Relaxed structures: P6/mmm LaCu2(10-11) on Pm-3m SrTiO3(100)

2 cells of LaCu2(10-11) on 3 of SrTiO3(100), with [11-2-3] along [011]; the film is strained by +4.5% and −4.5% in the plane and +0.1% along its normal. The learned potential PET-MAD placed the film on the substrate, for up to three pairs of terminations. DFT then relaxed up to 6 Å on each side of the interface, with the rest of the substrate held and the rest of the film rigid, and the same atoms of each slab alone.

The interface (20 Cu, 10 La, 45 O, 15 Sr and 15 Ti atoms), relaxed in r2SCAN+rVV10:
105
Lattice="3.902 3.902 0 -7.804 3.902 0 0 0 44.8" pbc="T T F"
O -1.954 1.948 7.162
O 1.948 1.948 7.162
O -1.954 5.85 7.162
Sr -7.8 3.904 7.37
Sr -3.898 3.904 7.37
Sr 0.004 3.904 7.37
O -0.001 1.949 9.108
Ti -1.95 1.952 9.062
Ti 1.952 1.952 9.062
O -5.854 3.9 9.107
O -1.952 3.9 9.107
O 1.95 3.9 9.107
O -3.903 5.851 9.108
Ti -1.95 5.854 9.062
O -0.001 5.851 9.108
Sr 0.002 0.001 11.116
O -1.952 1.949 11.073
O 1.95 1.949 11.073
Sr -3.9 3.903 11.116
Sr 0.002 3.903 11.116
O -1.952 5.851 11.073
O -3.902 1.951 13.008
Ti -1.951 1.951 13.008
O 0 1.951 13.008
Ti 1.951 1.951 13.008
O -5.853 3.902 13.008
O -1.951 3.902 13.008
O 1.951 3.902 13.008
O -3.902 5.853 13.008
Ti -1.951 5.853 13.008
Sr 0 0 14.959
O -1.951 1.951 14.959
O 1.951 1.951 14.959
Sr -3.902 3.902 14.959
Sr 0 3.902 14.959
O -1.951 5.853 14.959
O -3.902 1.951 16.91
Ti -1.951 1.951 16.91
O 0 1.951 16.91
Ti 1.951 1.951 16.91
O -5.853 3.902 16.91
O -1.951 3.902 16.91
O 1.951 3.902 16.91
O -3.902 5.853 16.91
Ti -1.951 5.853 16.91
Sr 0 0 18.861
O -1.951 1.951 18.861
O 1.951 1.951 18.861
Sr -3.902 3.902 18.861
Sr 0 3.902 18.861
O -1.951 5.853 18.861
Ti -1.948 1.946 20.771
O -0.001 1.948 20.817
Ti 1.946 1.947 20.771
O -5.854 3.903 20.845
O 1.951 3.898 20.819
Ti -1.952 5.851 20.779
O -3.895 1.948 20.861
O -1.953 3.895 20.856
O -3.91 5.848 20.86
Sr -3.906 3.895 22.731
Sr 0.003 3.902 22.665
Sr -3.91 7.786 22.665
O -1.88 1.885 22.828
O 1.883 1.988 22.832
O -1.953 5.864 22.778
Ti -1.957 5.837 24.633
Ti -1.993 1.987 24.685
O -1.887 3.895 24.723
Ti -5.83 5.787 24.695
O 0.003 5.779 24.728
O -3.911 5.907 24.738
O -5.917 3.886 24.772
O 1.938 3.886 24.944
O -0.007 1.929 25.002
La -0.031 3.957 26.512
La -3.886 7.69 26.508
Cu -4.835 3.046 27.228
Cu -2.891 4.648 27.34
Cu -2.211 2.273 27.742
Cu -5.342 5.448 27.844
Cu -2.559 6.303 29.021
Cu 1.449 4.217 29.165
La 0.191 1.553 29.811
Cu -0.98 4.432 29.753
La -3.81 3.459 29.869
Cu -4.751 6.508 30.028
Cu -1.579 3.1 31.922
Cu -5.481 5.051 31.922
La 1.18 4.191 32.367
La -2.722 6.142 32.367
Cu 0.039 1.378 32.813
Cu -3.863 3.329 32.813
Cu 3.316 3.794 34.73
Cu -0.586 5.745 34.73
La -1.695 2.88 34.898
La -5.596 4.831 34.898
Cu 1.034 4.05 35.714
Cu -2.868 6.001 35.714
Cu 0.287 2.025 37.076
Cu -3.615 3.976 37.076
Cu -2.071 2.108 37.625
Cu -5.972 4.059 37.625
La 2.971 3.132 37.738
La -0.931 5.083 37.738

The strained slab of P6/mmm LaCu2(10-11) alone (20 Cu and 10 La atoms), relaxed in r2SCAN+rVV10:
30
Lattice="3.902 3.902 0 -7.804 3.902 0 0 0 24" pbc="T T F"
Cu 0.193 1.899 6.476
Cu -3.709 3.849 6.476
La -0.948 4.886 6.708
La -4.85 6.837 6.708
Cu -2.108 2.092 7.085
Cu -6.01 4.043 7.085
Cu 1.245 4.306 8.807
Cu -2.657 6.257 8.807
La 0.128 1.549 9.346
La -3.774 3.5 9.345
Cu -1.004 4.599 9.754
Cu -4.906 6.55 9.754
Cu -1.589 2.98 11.547
Cu -5.491 4.931 11.547
La 1.17 4.071 11.992
La -2.732 6.022 11.992
Cu 0.029 1.258 12.438
Cu -3.873 3.209 12.438
Cu 3.306 3.674 14.355
Cu -0.596 5.625 14.355
La -1.705 2.76 14.523
La -5.607 4.711 14.523
Cu 1.024 3.93 15.339
Cu -2.878 5.881 15.339
Cu 0.277 1.905 16.701
Cu -3.625 3.856 16.701
Cu -2.081 1.989 17.25
Cu -5.983 3.94 17.25
La 2.961 3.013 17.363
La -0.941 4.964 17.363

The interface (20 Cu, 10 La, 45 O, 15 Sr and 15 Ti atoms), relaxed in r2SCAN+rVV10:
105
Lattice="3.902 3.902 0 -7.804 3.902 0 0 0 44.8" pbc="T T F"
O -3.856 1.98 7.024
O 0.046 1.98 7.024
O -5.815 3.937 7.018
O -1.913 3.937 7.018
O 1.989 3.937 7.018
O -3.856 5.881 7.024
Ti -2.012 1.905 7.112
Ti 1.89 1.905 7.112
Ti -2.012 5.806 7.112
Sr -3.937 3.886 8.852
Sr -0.035 3.886 8.852
Sr 3.867 3.886 8.852
O -1.932 1.957 8.953
O -5.834 5.859 8.953
O -1.932 5.859 8.953
Ti -1.994 1.948 10.92
Ti 1.908 1.948 10.92
O -3.88 1.952 10.903
O 0.022 1.952 10.903
O -5.825 3.902 10.904
O -1.923 3.902 10.904
O 1.979 3.902 10.904
Ti -1.994 5.85 10.92
O -3.88 5.854 10.903
Sr 0 0 12.842
O -1.951 1.951 12.842
O 1.951 1.951 12.842
Sr -3.902 3.902 12.842
Sr 0 3.902 12.842
O -1.951 5.853 12.842
O -3.902 1.951 14.793
Ti -1.951 1.951 14.793
O 0 1.951 14.793
Ti 1.951 1.951 14.793
O -5.853 3.902 14.793
O -1.951 3.902 14.793
O 1.951 3.902 14.793
O -3.902 5.853 14.793
Ti -1.951 5.853 14.793
Sr 0 0 16.744
O -1.951 1.951 16.744
O 1.951 1.951 16.744
Sr -3.902 3.902 16.744
Sr 0 3.902 16.744
O -1.951 5.853 16.744
O -3.902 1.951 18.695
Ti -1.951 1.951 18.695
O 0 1.951 18.695
Ti 1.951 1.951 18.695
O -5.853 3.902 18.695
O -1.951 3.902 18.695
O 1.951 3.902 18.695
O -3.902 5.853 18.695
Ti -1.951 5.853 18.695
Sr -0.013 0.015 20.591
O -1.961 1.955 20.634
Sr -3.9 3.887 20.601
Sr 0.004 3.895 20.581
O -5.814 5.796 20.684
O -1.992 5.901 20.689
O 1.956 3.896 22.528
Ti -1.944 1.94 22.596
O 0.012 1.947 22.563
Ti 1.955 1.962 22.608
O -1.966 3.901 22.56
Ti -1.978 5.836 22.586
O -0.023 5.85 22.606
O -3.909 5.84 22.716
O -5.854 3.894 22.771
Sr -0.028 3.921 24.217
Sr 0.007 0.032 24.364
Sr -3.905 3.798 24.397
O -1.912 1.923 24.528
O 1.844 2.189 24.692
O -1.929 5.647 24.727
Cu -1.426 1.791 26.522
La 1.543 2.693 26.976
La -1.98 5.333 27.02
Cu -4.796 4.263 27.496
Cu -7.425 3.99 27.576
Cu -3.25 2.464 27.915
Cu -4.16 6.073 29.189
Cu -0.086 4.376 29.338
La -1.192 1.502 29.707
La -5.358 3.324 30.039
Cu -2.508 4.317 30.01
Cu 1.493 2.625 30.239
Cu 0.855 1.014 32.025
Cu -3.047 2.965 32.025
La -0.289 4.056 32.47
La -4.191 6.007 32.47
Cu -1.43 1.243 32.917
Cu -5.332 3.194 32.917
Cu 1.848 3.659 34.833
Cu -2.054 5.61 34.833
La 0.739 0.794 35.001
La -3.163 2.745 35.001
Cu -0.434 3.915 35.817
Cu -4.336 5.866 35.817
Cu -1.181 1.89 37.179
Cu -5.083 3.841 37.179
Cu -3.539 1.974 37.728
Cu -7.441 3.925 37.728
La 1.502 2.998 37.841
La -2.4 4.949 37.841
